Relaxed crystal structures

Y6C2N (C2/m), relaxed in r2SCAN+rVV10:
{"group": "C2/m", "cell": {"a": 15.839, "b": 3.57, "c": 7.308, "beta": 105.36}, "sites": [["Y", "4i", 0.1592, 0, 0.0962], ["Y", "4i", 0.1718, 0, 0.5676], ["Y", "4i", 0.4945, 0, 0.7684], ["C", "4i", 0.3358, 0, 0.6712], ["N", "2a", 0, 0, 0]]}

Y2CoRu3 (R-3m), relaxed in r2SCAN+rVV10:
{"group": "R-3m", "cell": {"a": 5.257, "c": 12.762}, "sites": [["Y", "6c", 0, 0, 0.3755], ["Co", "3a", 0, 0, 0], ["Ru", "9d", 0.5, 0, 0.5]]}

YTiGe (I4/mmm), relaxed in r2SCAN+rVV10:
{"group": "I4/mmm", "cell": {"a": 4.043, "c": 15.396}, "sites": [["Y", "4e", 0, 0, 0.1748], ["Ti", "4c", 0, 0.5, 0], ["Ge", "4e", 0, 0, 0.3779]]}

YTiGe (I4/mmm), no spin, relaxed in r2SCAN+rVV10:
{"group": "I4/mmm", "cell": {"a": 4.052, "c": 15.24}, "sites": [["Y", "4e", 0, 0, 0.1735], ["Ti", "4c", 0, 0.5, 0], ["Ge", "4e", 0, 0, 0.3779]]}

YTiGe (I4/mmm), relaxed in vdW-DF-cx:
{"group": "I4/mmm", "cell": {"a": 4, "c": 15.302}, "sites": [["Y", "4e", 0, 0, 0.1736], ["Ti", "4c", 0, 0.5, 0], ["Ge", "4e", 0, 0, 0.3773]]}

Y4Co4Ga (C2/m), relaxed in r2SCAN+rVV10:
{"group": "C2/m", "cell": {"a": 10.199, "b": 4.224, "c": 8.506, "beta": 108.11}, "sites": [["Y", "4i", 0.1132, 0, 0.3814], ["Y", "4i", 0.2324, 0, 0.8364], ["Co", "4i", 0.4193, 0, 0.3761], ["Co", "4i", 0.4693, 0, 0.1334], ["Ga", "2a", 0, 0, 0]]}

Y6FeSb2 (P-62m), relaxed in r2SCAN+rVV10:
{"group": "P-62m", "cell": {"a": 8.213, "c": 4.19}, "sites": [["Y", "3f", 0.4053, 0, 0], ["Y", "3g", 0.7617, 0, 0.5], ["Fe", "1a", 0, 0, 0], ["Sb", "2d", "1/3", "2/3", 0.5]]}

Y5Fe2Te2 (Cmcm), relaxed in r2SCAN+rVV10:
{"group": "Cmcm", "cell": {"a": 3.993, "b": 15.128, "c": 15.108}, "sites": [["Y", "4c", 0, 0.1066, 0.25], ["Y", "8f", 0, 0.2447, 0.6259], ["Y", "8f", 0, 0.4644, 0.1199], ["Fe", "4c", 0, 0.3249, 0.25], ["Fe", "4c", 0, 0.9056, 0.25], ["Te", "8f", 0, 0.1178, 0.0385]]}

Y3Fe2Ru4 (P-1), relaxed in r2SCAN+rVV10:
{"group": "P-1", "cell": {"a": 5.18, "b": 5.2, "c": 13.097, "alpha": 88.02, "beta": 88.54, "gamma": 61.46}, "sites": [["Y", "2i", 0.1655, 0.1683, 0.4587], ["Y", "2i", 0.1595, 0.1685, 0.2098], ["Y", "2i", 0.5029, 0.5001, 0.8741], ["Fe", "1a", 0, 0, 0], ["Fe", "1d", 0.5, 0, 0], ["Fe", "2i", 0.3418, 0.332, 0.6662], ["Ru", "1c", 0, 0.5, 0], ["Ru", "1h", 0.5, 0.5, 0.5], ["Ru", "2i", 0.1568, 0.6705, 0.3317], ["Ru", "2i", 0.1767, 0.162, 0.837], ["Ru", "2i", 0.3387, 0.8316, 0.6669]]}

Y2RhSi2 (C2/m), relaxed in r2SCAN+rVV10:
{"group": "C2/m", "cell": {"a": 10.596, "b": 4.189, "c": 10.037, "beta": 119.04}, "sites": [["Y", "4i", 0.0033, 0, 0.1778], ["Y", "4i", 0.1864, 0, 0.6043], ["Rh", "4i", 0.2714, 0, 0.1206], ["Si", "4i", 0.358, 0, 0.9352], ["Si", "4i", 0.4943, 0, 0.6231]]}

Y2RhSi2 (C2/m), no spin, relaxed in r2SCAN+rVV10:
{"group": "C2/m", "cell": {"a": 10.534, "b": 4.199, "c": 10.048, "beta": 118.69}, "sites": [["Y", "4i", 0.0014, 0, 0.175], ["Y", "4i", 0.1849, 0, 0.6094], ["Rh", "4i", 0.2734, 0, 0.1254], ["Si", "4i", 0.3585, 0, 0.9346], ["Si", "4i", 0.4888, 0, 0.6208]]}

YCoGe (Pnma), relaxed in r2SCAN+rVV10:
{"group": "Pnma", "cell": {"a": 6.95, "b": 4.229, "c": 7.191}, "sites": [["Y", "4c", 0.0134, 0.25, 0.2005], ["Co", "4c", 0.3452, 0.25, 0.937], ["Ge", "4c", 0.2034, 0.25, 0.6011]]}

YMnSi (P4/nmm), no spin, relaxed in r2SCAN+rVV10:
{"group": "P4/nmm", "origin": 2, "cell": {"a": 3.86, "c": 7.136}, "sites": [["Y", "2c", 0.25, 0.25, 0.3313], ["Mn", "2a", 0.75, 0.25, 0], ["Si", "2c", 0.25, 0.25, 0.812]]}
